Relaxed structures from a DFT study of the reaction Ge (adatom) + Si (top layer) → Ge (top layer) + Si (adatom) (incorporation of an adatom) on clean Si(001)-2×1

They can include metastable forms and reference structures, such as a clean host or a free molecule. Learned potentials proposed many of the starting structures, and made any amorphous part.

A slab (GeH32Si112), relaxed in r2SCAN+rVV10 with the first 64 atoms held:
145
Lattice="15.3748 0 0 0 15.3748 0 0 0 25" pbc="T T F"
H 1.922 0.789 6
H 5.766 0.789 6
H 9.609 0.789 6
H 13.453 0.789 6
H 1.922 3.055 6
H 5.766 3.055 6
H 9.609 3.055 6
H 13.453 3.055 6
H 1.922 4.633 6
H 5.766 4.633 6
H 9.609 4.633 6
H 13.453 4.633 6
H 1.922 6.899 6
H 5.766 6.899 6
H 9.609 6.899 6
H 13.453 6.899 6
H 1.922 8.476 6
H 5.766 8.476 6
H 9.609 8.476 6
H 13.453 8.476 6
H 1.922 10.742 6
H 5.766 10.742 6
H 9.609 10.742 6
H 13.453 10.742 6
H 1.922 12.32 6
H 5.766 12.32 6
H 9.609 12.32 6
H 13.453 12.32 6
H 1.922 14.586 6
H 5.766 14.586 6
H 9.609 14.586 6
H 13.453 14.586 6
Si 1.922 1.922 6.968
Si 5.766 1.922 6.968
Si 9.609 1.922 6.968
Si 13.453 1.922 6.968
Si 1.922 5.766 6.968
Si 5.766 5.766 6.968
Si 9.609 5.766 6.968
Si 13.453 5.766 6.968
Si 1.922 9.609 6.968
Si 5.766 9.609 6.968
Si 9.609 9.609 6.968
Si 13.453 9.609 6.968
Si 1.922 13.453 6.968
Si 5.766 13.453 6.968
Si 9.609 13.453 6.968
Si 13.453 13.453 6.968
Si 0 1.922 8.327
Si 3.844 1.922 8.327
Si 7.687 1.922 8.327
Si 11.531 1.922 8.327
Si 0 5.766 8.327
Si 3.844 5.766 8.327
Si 7.687 5.766 8.327
Si 11.531 5.766 8.327
Si 0 9.609 8.327
Si 3.844 9.609 8.327
Si 7.687 9.609 8.327
Si 11.531 9.609 8.327
Si 0 13.453 8.327
Si 3.844 13.453 8.327
Si 7.687 13.453 8.327
Si 11.531 13.453 8.327
Si 3.863 0 9.688
Si 7.626 0 9.681
Si 11.548 0 9.684
Si 15.311 0 9.682
Si 3.901 3.84 9.675
Si 7.68 3.843 9.689
Si 11.572 3.85 9.701
Si 15.355 3.842 9.682
Si 3.859 7.687 9.681
Si 7.63 7.687 9.673
Si 11.563 7.687 9.678
Si 15.316 7.687 9.679
Si 3.901 11.535 9.675
Si 7.68 11.531 9.689
Si 11.573 11.525 9.701
Si 15.356 11.533 9.682
Si 1.891 0 10.94
Si 9.58 0 10.939
Si 1.951 3.841 10.937
Si 1.894 7.687 10.941
Si 9.59 7.688 10.918
Si 1.952 11.534 10.937
Si 9.62 3.873 10.998
Si 9.621 11.502 10.998
Si 5.742 -0.001 11.144
Si 13.426 0 11.143
Si 5.791 3.822 11.118
Si 13.479 3.84 11.136
Si 5.743 7.687 11.122
Si 13.44 7.687 11.142
Si 13.48 11.535 11.136
Si 5.792 11.55 11.12
Si 1.925 1.922 12.266
Si 9.601 1.917 12.278
Si 1.934 5.762 12.263
Si 9.649 5.83 12.31
Si 9.651 9.545 12.309
Si 1.934 9.613 12.263
Si 1.925 13.454 12.267
Si 9.601 13.459 12.278
Si 5.757 5.747 12.5
Si 13.47 5.754 12.541
Si 5.758 9.626 12.502
Si 13.472 9.621 12.54
Si 5.772 1.918 12.556
Si 13.458 1.922 12.552
Si 5.773 13.455 12.555
Si 13.458 13.453 12.551
Si 0.112 1.817 13.805
Si 7.797 1.8 13.821
Si 3.742 2.029 13.8
Si 11.426 2.015 13.804
Si 3.756 5.652 13.791
Si 11.452 5.785 13.801
Si 0.12 5.872 13.799
Si 7.77 5.858 13.786
Si 0.12 9.5 13.8
Si 7.772 9.512 13.788
Si 11.454 9.59 13.799
Si 3.756 9.722 13.791
Si 3.743 13.346 13.801
Si 11.427 13.363 13.804
Si 0.113 13.555 13.805
Si 7.797 13.572 13.821
Si 2.857 0 14.536
Si 1.006 3.846 14.535
Si 8.684 3.835 14.54
Si 2.884 7.687 14.524
Si 1.007 11.527 14.536
Si 8.684 11.537 14.541
Si 10.523 0.001 14.56
Si 10.899 3.892 15.146
Si 10.9 11.483 15.141
Si 9.294 7.687 15.193
Si 0.634 -0.001 15.259
Si 8.3 -0.001 15.301
Si 3.233 3.845 15.261
Si 0.657 7.686 15.256
Si 11.547 7.69 15.266
Si 3.233 11.53 15.261
Ge 7.034 7.682 15.47

A slab (GeH32Si112), relaxed in r2SCAN+rVV10 with the first 64 atoms held:
145
Lattice="15.3748 0 0 0 15.3748 0 0 0 25" pbc="T T F"
H 1.922 0.789 6
H 5.766 0.789 6
H 9.609 0.789 6
H 13.453 0.789 6
H 1.922 3.055 6
H 5.766 3.055 6
H 9.609 3.055 6
H 13.453 3.055 6
H 1.922 4.633 6
H 5.766 4.633 6
H 9.609 4.633 6
H 13.453 4.633 6
H 1.922 6.899 6
H 5.766 6.899 6
H 9.609 6.899 6
H 13.453 6.899 6
H 1.922 8.476 6
H 5.766 8.476 6
H 9.609 8.476 6
H 13.453 8.476 6
H 1.922 10.742 6
H 5.766 10.742 6
H 9.609 10.742 6
H 13.453 10.742 6
H 1.922 12.32 6
H 5.766 12.32 6
H 9.609 12.32 6
H 13.453 12.32 6
H 1.922 14.586 6
H 5.766 14.586 6
H 9.609 14.586 6
H 13.453 14.586 6
Si 1.922 1.922 6.968
Si 5.766 1.922 6.968
Si 9.609 1.922 6.968
Si 13.453 1.922 6.968
Si 1.922 5.766 6.968
Si 5.766 5.766 6.968
Si 9.609 5.766 6.968
Si 13.453 5.766 6.968
Si 1.922 9.609 6.968
Si 5.766 9.609 6.968
Si 9.609 9.609 6.968
Si 13.453 9.609 6.968
Si 1.922 13.453 6.968
Si 5.766 13.453 6.968
Si 9.609 13.453 6.968
Si 13.453 13.453 6.968
Si 0 1.922 8.327
Si 3.844 1.922 8.327
Si 7.687 1.922 8.327
Si 11.531 1.922 8.327
Si 0 5.766 8.327
Si 3.844 5.766 8.327
Si 7.687 5.766 8.327
Si 11.531 5.766 8.327
Si 0 9.609 8.327
Si 3.844 9.609 8.327
Si 7.687 9.609 8.327
Si 11.531 9.609 8.327
Si 0 13.453 8.327
Si 3.844 13.453 8.327
Si 7.687 13.453 8.327
Si 11.531 13.453 8.327
Si 3.859 0.001 9.683
Si 7.632 -0.001 9.687
Si 15.314 0.003 9.677
Si 3.909 3.844 9.683
Si 7.672 3.844 9.685
Si 11.593 3.844 9.684
Si 15.356 3.844 9.687
Si 3.858 7.686 9.683
Si 7.632 7.688 9.687
Si 11.535 7.69 9.694
Si 15.314 7.685 9.677
Si 3.907 11.531 9.68
Si 7.667 11.531 9.677
Si 11.601 11.531 9.678
Si 15.361 11.531 9.683
Si 11.535 15.372 9.694
Si 1.891 0 10.941
Si 1.953 3.843 10.939
Si 9.638 3.844 10.944
Si 1.89 7.687 10.941
Si 1.955 11.531 10.939
Si 9.638 11.531 10.922
Si 9.571 7.71 10.979
Si 9.572 15.352 10.979
Si 5.74 0.01 11.133
Si 13.428 0.011 11.127
Si 5.797 3.844 11.144
Si 13.478 3.844 11.146
Si 5.739 7.677 11.132
Si 13.427 7.677 11.127
Si 5.794 11.531 11.135
Si 13.488 11.531 11.138
Si 1.922 1.922 12.267
Si 9.607 1.922 12.275
Si 1.921 5.764 12.268
Si 9.607 5.766 12.276
Si 1.93 9.611 12.268
Si 9.61 9.657 12.293
Si 9.61 13.406 12.294
Si 1.93 13.451 12.267
Si 5.774 9.601 12.531
Si 13.472 9.592 12.525
Si 5.774 13.461 12.531
Si 13.472 13.47 12.524
Si 5.766 1.924 12.553
Si 13.448 1.921 12.554
Si 5.766 5.764 12.553
Si 13.447 5.767 12.553
Si 0.105 1.812 13.802
Si 7.792 1.814 13.811
Si 3.737 2.034 13.804
Si 11.418 2.027 13.811
Si 3.737 5.657 13.803
Si 11.418 5.661 13.812
Si 0.105 5.874 13.803
Si 7.791 5.873 13.811
Si 0.108 9.496 13.796
Si 7.8 9.584 13.808
Si 3.752 9.716 13.798
Si 11.456 9.712 13.774
Si 3.752 13.349 13.796
Si 11.456 13.352 13.773
Si 7.801 13.479 13.809
Si 0.108 13.565 13.796
Si 2.858 0.002 14.532
Si 0.986 3.843 14.537
Si 2.857 7.689 14.532
Si 10.535 7.7 14.527
Si 0.976 11.53 14.521
Si 10.535 15.364 14.527
Si 8.684 3.844 14.554
Si 8.951 11.533 15.076
Si 8.318 7.725 15.213
Si 3.211 11.533 15.25
Si 8.318 15.337 15.214
Si 0.635 -0.002 15.26
Si 3.21 3.846 15.264
Si 10.908 3.844 15.27
Si 0.634 7.688 15.261
Ge 6.714 11.529 15.329
Si 11.268 11.533 15.315

A slab (GeH32Si112), relaxed in r2SCAN+rVV10 with the first 64 atoms held:
145
Lattice="15.3748 0 0 0 15.3748 0 0 0 25" pbc="T T F"
H 1.922 0.789 6
H 5.766 0.789 6
H 9.609 0.789 6
H 13.453 0.789 6
H 1.922 3.055 6
H 5.766 3.055 6
H 9.609 3.055 6
H 13.453 3.055 6
H 1.922 4.633 6
H 5.766 4.633 6
H 9.609 4.633 6
H 13.453 4.633 6
H 1.922 6.899 6
H 5.766 6.899 6
H 9.609 6.899 6
H 13.453 6.899 6
H 1.922 8.476 6
H 5.766 8.476 6
H 9.609 8.476 6
H 13.453 8.476 6
H 1.922 10.742 6
H 5.766 10.742 6
H 9.609 10.742 6
H 13.453 10.742 6
H 1.922 12.32 6
H 5.766 12.32 6
H 9.609 12.32 6
H 13.453 12.32 6
H 1.922 14.586 6
H 5.766 14.586 6
H 9.609 14.586 6
H 13.453 14.586 6
Si 1.922 1.922 6.968
Si 5.766 1.922 6.968
Si 9.609 1.922 6.968
Si 13.453 1.922 6.968
Si 1.922 5.766 6.968
Si 5.766 5.766 6.968
Si 9.609 5.766 6.968
Si 13.453 5.766 6.968
Si 1.922 9.609 6.968
Si 5.766 9.609 6.968
Si 9.609 9.609 6.968
Si 13.453 9.609 6.968
Si 1.922 13.453 6.968
Si 5.766 13.453 6.968
Si 9.609 13.453 6.968
Si 13.453 13.453 6.968
Si 0 1.922 8.327
Si 3.844 1.922 8.327
Si 7.687 1.922 8.327
Si 11.531 1.922 8.327
Si 0 5.766 8.327
Si 3.844 5.766 8.327
Si 7.687 5.766 8.327
Si 11.531 5.766 8.327
Si 0 9.609 8.327
Si 3.844 9.609 8.327
Si 7.687 9.609 8.327
Si 11.531 9.609 8.327
Si 0 13.453 8.327
Si 3.844 13.453 8.327
Si 7.687 13.453 8.327
Si 11.531 13.453 8.327
Si 3.861 0.006 9.691
Si 7.62 0 9.683
Si 11.548 -0.001 9.681
Si 15.328 0.008 9.697
Si 3.898 3.843 9.675
Si 7.692 3.834 9.667
Si 11.588 3.843 9.678
Si 15.356 3.84 9.682
Si 3.85 7.685 9.688
Si 7.635 7.698 9.662
Si 11.54 7.691 9.678
Si 15.311 7.688 9.683
Si 3.899 11.529 9.691
Si 7.659 11.524 9.702
Si 11.589 11.531 9.684
Si 15.372 11.528 9.698
Si 1.945 3.861 10.946
Si 9.575 7.69 10.935
Si 9.579 15.37 10.934
Si 1.908 0.023 10.98
Si 9.642 3.851 10.952
Si 1.881 7.705 10.961
Si 1.962 11.512 10.982
Si 9.637 11.518 10.953
Si 5.811 3.81 11.084
Si 13.472 3.841 11.126
Si 5.757 7.717 11.098
Si 13.413 7.702 11.123
Si 13.479 11.535 11.134
Si 5.734 15.366 11.149
Si 13.425 15.37 11.136
Si 5.773 11.507 11.167
Si 9.61 1.916 12.262
Si 1.95 1.974 12.316
Si 1.849 5.771 12.275
Si 9.582 5.781 12.275
Si 1.947 9.593 12.336
Si 9.597 9.593 12.287
Si 1.933 13.459 12.284
Si 9.608 13.451 12.267
Si 5.84 5.755 12.397
Si 5.787 1.925 12.546
Si 13.431 1.92 12.535
Si 13.403 5.772 12.504
Si 13.453 9.619 12.537
Si 13.456 13.454 12.55
Si 5.728 9.58 12.595
Si 5.762 13.442 12.56
Si 3.819 5.764 13.553
Si 0.075 1.822 13.799
Si 7.803 1.8 13.802
Si 11.415 2.034 13.804
Si 11.409 5.683 13.787
Si 0.009 5.93 13.786
Si 7.753 5.866 13.799
Si 0.086 9.496 13.807
Si 7.771 9.491 13.814
Si 11.436 9.709 13.802
Si 3.743 13.323 13.827
Si 11.426 13.351 13.8
Si 0.114 13.549 13.799
Si 7.794 13.554 13.802
Si 3.793 2.036 13.859
Si 3.707 9.546 13.907
Si 10.537 0.001 14.542
Si 8.658 3.847 14.506
Si 0.807 3.899 14.503
Si 0.977 11.508 14.542
Si 8.669 11.516 14.52
Si 10.548 7.7 14.562
Si 2.875 15.368 14.571
Si 3.106 4.004 15.035
Si 2.91 7.535 14.988
Si 0.642 0.005 15.23
Si 10.881 3.864 15.241
Si 3.189 11.48 15.234
Si 10.893 11.528 15.244
Si 0.528 7.685 15.29
Si 8.311 15.365 15.268
Ge 8.242 7.672 15.411
Si 4.308 5.872 15.905

A slab (GeH32Si112), relaxed in r2SCAN+rVV10 with the first 64 atoms held:
145
Lattice="15.3748 0 0 0 15.3748 0 0 0 25" pbc="T T F"
H 1.922 0.789 6
H 5.766 0.789 6
H 9.609 0.789 6
H 13.453 0.789 6
H 1.922 3.055 6
H 5.766 3.055 6
H 9.609 3.055 6
H 13.453 3.055 6
H 1.922 4.633 6
H 5.766 4.633 6
H 9.609 4.633 6
H 13.453 4.633 6
H 1.922 6.899 6
H 5.766 6.899 6
H 9.609 6.899 6
H 13.453 6.899 6
H 1.922 8.476 6
H 5.766 8.476 6
H 9.609 8.476 6
H 13.453 8.476 6
H 1.922 10.742 6
H 5.766 10.742 6
H 9.609 10.742 6
H 13.453 10.742 6
H 1.922 12.32 6
H 5.766 12.32 6
H 9.609 12.32 6
H 13.453 12.32 6
H 1.922 14.586 6
H 5.766 14.586 6
H 9.609 14.586 6
H 13.453 14.586 6
Si 1.922 1.922 6.968
Si 5.766 1.922 6.968
Si 9.609 1.922 6.968
Si 13.453 1.922 6.968
Si 1.922 5.766 6.968
Si 5.766 5.766 6.968
Si 9.609 5.766 6.968
Si 13.453 5.766 6.968
Si 1.922 9.609 6.968
Si 5.766 9.609 6.968
Si 9.609 9.609 6.968
Si 13.453 9.609 6.968
Si 1.922 13.453 6.968
Si 5.766 13.453 6.968
Si 9.609 13.453 6.968
Si 13.453 13.453 6.968
Si 0 1.922 8.327
Si 3.844 1.922 8.327
Si 7.687 1.922 8.327
Si 11.531 1.922 8.327
Si 0 5.766 8.327
Si 3.844 5.766 8.327
Si 7.687 5.766 8.327
Si 11.531 5.766 8.327
Si 0 9.609 8.327
Si 3.844 9.609 8.327
Si 7.687 9.609 8.327
Si 11.531 9.609 8.327
Si 0 13.453 8.327
Si 3.844 13.453 8.327
Si 7.687 13.453 8.327
Si 11.531 13.453 8.327
Si 3.86 -0.001 9.681
Si 7.639 0.008 9.697
Si 11.546 0.007 9.694
Si 15.308 0 9.685
Si 0.002 3.833 9.665
Si 3.902 3.84 9.673
Si 7.667 3.84 9.682
Si 11.584 3.844 9.679
Si 3.855 7.691 9.679
Si 7.624 7.688 9.684
Si 11.541 7.686 9.686
Si 15.326 7.698 9.663
Si 3.906 11.533 9.679
Si 7.686 11.527 9.701
Si 11.586 11.528 9.695
Si 15.346 11.527 9.697
Si 1.954 3.843 10.94
Si 9.629 3.866 10.949
Si 1.889 7.691 10.938
Si 1.951 11.528 10.938
Si 1.892 15.37 10.937
Si 9.591 0.027 10.984
Si 9.572 7.712 10.957
Si 9.649 11.509 10.991
Si 5.781 3.838 11.125
Si 13.5 3.812 11.089
Si 5.725 7.7 11.128
Si 13.448 7.718 11.097
Si 5.791 11.532 11.135
Si 5.736 15.368 11.137
Si 13.464 11.508 11.167
Si 13.422 15.365 11.151
Si 1.925 1.918 12.26
Si 9.634 1.98 12.324
Si 1.904 5.767 12.262
Si 9.534 5.783 12.269
Si 1.917 9.609 12.27
Si 9.636 9.587 12.348
Si 1.924 13.45 12.265
Si 9.619 13.462 12.289
Si 13.53 5.761 12.403
Si 5.743 1.916 12.537
Si 13.475 1.925 12.549
Si 5.712 5.765 12.505
Si 5.763 9.618 12.543
Si 5.768 13.451 12.55
Si 13.422 9.581 12.594
Si 13.451 13.441 12.563
Si 11.502 5.758 13.549
Si 0.12 1.805 13.801
Si 7.755 1.805 13.814
Si 3.728 2.03 13.805
Si 3.715 5.664 13.787
Si 0.081 5.869 13.793
Si 7.699 5.906 13.774
Si 0.099 9.49 13.804
Si 7.769 9.494 13.815
Si 3.738 9.717 13.799
Si 3.739 13.345 13.802
Si 11.431 13.32 13.833
Si 0.112 13.549 13.802
Si 7.798 13.546 13.803
Si 11.481 2.029 13.862
Si 11.407 9.541 13.91
Si 0.979 3.846 14.525
Si 8.501 3.88 14.491
Si 2.839 7.694 14.53
Si 0.995 11.516 14.537
Si 8.663 11.506 14.532
Si 2.851 15.371 14.539
Si 10.559 15.362 14.576
Si 10.799 3.997 15.038
Si 10.644 7.527 15
Si 10.873 11.475 15.234
Si 8.324 15.368 15.243
Si 3.203 3.854 15.255
Si 0.611 7.675 15.259
Si 3.22 11.529 15.26
Si 0.626 15.365 15.264
Ge 8.199 7.665 15.401
Si 12.04 5.846 15.896

A slab (GeH32Si112), relaxed in r2SCAN+rVV10 with the first 64 atoms held:
145
Lattice="15.3748 0 0 0 15.3748 0 0 0 25" pbc="T T F"
H 1.922 0.789 6
H 5.766 0.789 6
H 9.609 0.789 6
H 13.453 0.789 6
H 1.922 3.055 6
H 5.766 3.055 6
H 9.609 3.055 6
H 13.453 3.055 6
H 1.922 4.633 6
H 5.766 4.633 6
H 9.609 4.633 6
H 13.453 4.633 6
H 1.922 6.899 6
H 5.766 6.899 6
H 9.609 6.899 6
H 13.453 6.899 6
H 1.922 8.476 6
H 5.766 8.476 6
H 9.609 8.476 6
H 13.453 8.476 6
H 1.922 10.742 6
H 5.766 10.742 6
H 9.609 10.742 6
H 13.453 10.742 6
H 1.922 12.32 6
H 5.766 12.32 6
H 9.609 12.32 6
H 13.453 12.32 6
H 1.922 14.586 6
H 5.766 14.586 6
H 9.609 14.586 6
H 13.453 14.586 6
Si 1.922 1.922 6.968
Si 5.766 1.922 6.968
Si 9.609 1.922 6.968
Si 13.453 1.922 6.968
Si 1.922 5.766 6.968
Si 5.766 5.766 6.968
Si 9.609 5.766 6.968
Si 13.453 5.766 6.968
Si 1.922 9.609 6.968
Si 5.766 9.609 6.968
Si 9.609 9.609 6.968
Si 13.453 9.609 6.968
Si 1.922 13.453 6.968
Si 5.766 13.453 6.968
Si 9.609 13.453 6.968
Si 13.453 13.453 6.968
Si 0 1.922 8.327
Si 3.844 1.922 8.327
Si 7.687 1.922 8.327
Si 11.531 1.922 8.327
Si 0 5.766 8.327
Si 3.844 5.766 8.327
Si 7.687 5.766 8.327
Si 11.531 5.766 8.327
Si 0 9.609 8.327
Si 3.844 9.609 8.327
Si 7.687 9.609 8.327
Si 11.531 9.609 8.327
Si 0 13.453 8.327
Si 3.844 13.453 8.327
Si 7.687 13.453 8.327
Si 11.531 13.453 8.327
Si 3.895 0.002 9.673
Si 3.865 3.842 9.689
Si 11.542 3.845 9.696
Si 15.304 3.847 9.689
Si 7.645 3.85 9.704
Si 3.895 7.683 9.672
Si 7.657 7.685 9.685
Si 11.569 7.693 9.689
Si 15.367 7.678 9.67
Si 3.864 11.532 9.678
Si 7.641 11.532 9.686
Si 11.554 11.531 9.675
Si 15.339 11.543 9.657
Si 7.679 15.367 9.694
Si 11.585 15.367 9.693
Si 15.346 15.373 9.691
Si 1.946 0.003 10.938
Si 1.89 3.844 10.939
Si 1.948 7.685 10.94
Si 1.9 11.533 10.937
Si 9.597 3.867 10.998
Si 9.608 7.67 10.966
Si 9.599 11.509 10.954
Si 9.64 15.348 10.982
Si 5.78 0.012 11.12
Si 5.744 3.849 11.149
Si 5.767 7.667 11.125
Si 13.488 7.662 11.098
Si 5.742 11.525 11.125
Si 13.461 11.57 11.082
Si 13.414 3.858 11.157
Si 13.467 15.373 11.16
Si 1.919 1.923 12.266
Si 9.624 1.913 12.294
Si 1.915 5.764 12.27
Si 9.585 5.791 12.349
Si 1.905 9.611 12.262
Si 9.534 9.598 12.296
Si 9.689 13.398 12.316
Si 1.923 13.455 12.26
Si 13.533 9.625 12.396
Si 5.76 1.916 12.548
Si 5.712 9.597 12.508
Si 5.717 13.462 12.506
Si 13.449 1.93 12.56
Si 5.775 5.764 12.565
Si 13.431 5.789 12.575
Si 13.457 13.441 12.568
Si 11.516 9.622 13.557
Si 7.739 13.445 13.747
Si 3.732 1.82 13.803
Si 11.429 1.837 13.825
Si 0.105 2.03 13.806
Si 7.788 1.999 13.807
Si 0.096 5.659 13.799
Si 7.786 5.796 13.838
Si 3.735 5.881 13.799
Si 7.68 9.421 13.804
Si 3.714 9.496 13.791
Si 0.082 9.718 13.788
Si 0.117 13.342 13.798
Si 3.724 13.568 13.806
Si 11.424 5.94 13.897
Si 11.459 13.444 13.891
Si 0.989 0.001 14.538
Si 8.762 0.01 14.54
Si 2.852 3.854 14.537
Si 0.967 7.691 14.528
Si 8.576 11.421 14.477
Si 2.843 11.529 14.524
Si 10.526 3.878 14.57
Si 10.573 7.885 15.032
Si 10.871 11.406 15.026
Si 8.303 3.871 15.14
Si 10.962 15.352 15.248
Si 3.214 0.008 15.265
Si 0.625 3.847 15.261
Si 3.193 7.692 15.258
Si 0.618 11.523 15.253
Ge 8.134 7.649 15.399
Si 12.038 9.511 15.895

A slab (GeH32Si112), relaxed in r2SCAN+rVV10 with the first 64 atoms held:
145
Lattice="15.3748 0 0 0 15.3748 0 0 0 25" pbc="T T F"
H 1.922 0.789 6
H 5.766 0.789 6
H 9.609 0.789 6
H 13.453 0.789 6
H 1.922 3.055 6
H 5.766 3.055 6
H 9.609 3.055 6
H 13.453 3.055 6
H 1.922 4.633 6
H 5.766 4.633 6
H 9.609 4.633 6
H 13.453 4.633 6
H 1.922 6.899 6
H 5.766 6.899 6
H 9.609 6.899 6
H 13.453 6.899 6
H 1.922 8.476 6
H 5.766 8.476 6
H 9.609 8.476 6
H 13.453 8.476 6
H 1.922 10.742 6
H 5.766 10.742 6
H 9.609 10.742 6
H 13.453 10.742 6
H 1.922 12.32 6
H 5.766 12.32 6
H 9.609 12.32 6
H 13.453 12.32 6
H 1.922 14.586 6
H 5.766 14.586 6
H 9.609 14.586 6
H 13.453 14.586 6
Si 1.922 1.922 6.968
Si 5.766 1.922 6.968
Si 9.609 1.922 6.968
Si 13.453 1.922 6.968
Si 1.922 5.766 6.968
Si 5.766 5.766 6.968
Si 9.609 5.766 6.968
Si 13.453 5.766 6.968
Si 1.922 9.609 6.968
Si 5.766 9.609 6.968
Si 9.609 9.609 6.968
Si 13.453 9.609 6.968
Si 1.922 13.453 6.968
Si 5.766 13.453 6.968
Si 9.609 13.453 6.968
Si 13.453 13.453 6.968
Si 0 1.922 8.327
Si 3.844 1.922 8.327
Si 7.687 1.922 8.327
Si 11.531 1.922 8.327
Si 0 5.766 8.327
Si 3.844 5.766 8.327
Si 7.687 5.766 8.327
Si 11.531 5.766 8.327
Si 0 9.609 8.327
Si 3.844 9.609 8.327
Si 7.687 9.609 8.327
Si 11.531 9.609 8.327
Si 0 13.453 8.327
Si 3.844 13.453 8.327
Si 7.687 13.453 8.327
Si 11.531 13.453 8.327
Si 7.625 0.001 9.678
Si 7.673 3.844 9.684
Si 11.594 3.845 9.688
Si 15.357 3.849 9.691
Si 3.89 3.851 9.695
Si 3.863 7.684 9.682
Si 7.626 7.685 9.674
Si 11.529 7.677 9.664
Si 15.321 7.688 9.675
Si 3.908 11.532 9.683
Si 7.682 11.533 9.682
Si 11.58 11.541 9.667
Si 15.37 11.53 9.688
Si 3.846 15.371 9.698
Si 11.563 15.37 9.698
Si 15.319 15.372 9.694
Si 9.639 3.848 10.95
Si 1.899 7.705 10.946
Si 9.576 7.687 10.937
Si 9.581 15.372 10.936
Si 1.935 3.865 10.98
Si 1.964 11.548 10.962
Si 9.645 11.527 10.952
Si 1.882 15.353 10.982
Si 5.739 0.002 11.134
Si 5.792 3.838 11.132
Si 13.484 3.833 11.15
Si 5.747 7.687 11.128
Si 13.408 7.656 11.084
Si 5.807 11.547 11.123
Si 13.462 11.565 11.097
Si 13.444 15.351 11.17
Si 1.912 1.927 12.284
Si 9.603 1.918 12.265
Si 1.893 5.816 12.315
Si 9.599 5.776 12.275
Si 1.996 9.613 12.276
Si 9.623 9.597 12.277
Si 1.899 13.435 12.338
Si 9.615 13.455 12.274
Si 13.383 9.605 12.396
Si 5.763 1.922 12.546
Si 5.787 5.76 12.529
Si 13.437 5.77 12.542
Si 5.82 9.62 12.507
Si 5.772 13.462 12.54
Si 13.456 1.91 12.564
Si 13.492 13.423 12.601
Si 0.026 9.608 13.556
Si 0.104 1.79 13.83
Si 7.787 1.811 13.801
Si 3.733 2.017 13.797
Si 11.417 2.021 13.799
Si 3.771 5.666 13.794
Si 11.423 5.665 13.797
Si 7.789 5.875 13.813
Si 7.808 9.513 13.798
Si 11.465 9.706 13.793
Si 3.837 9.775 13.785
Si 3.763 13.338 13.807
Si 11.436 13.341 13.807
Si 7.792 13.567 13.802
Si 0.053 5.878 13.859
Si 0.141 13.388 13.912
Si 8.669 3.843 14.521
Si 3.041 7.743 14.5
Si 8.687 11.539 14.517
Si 2.876 15.351 14.544
Si 10.533 15.365 14.54
Si 0.974 3.835 14.57
Si 10.582 7.696 14.553
Si 0.743 7.845 15.035
Si 0.94 11.376 14.99
Si 3.207 3.85 15.228
Si 10.893 3.843 15.247
Si 10.914 11.518 15.247
Si 0.664 15.321 15.235
Si 8.307 0.001 15.265
Si 3.321 11.528 15.292
Ge 8.282 7.701 15.406
Si 14.915 9.711 15.908
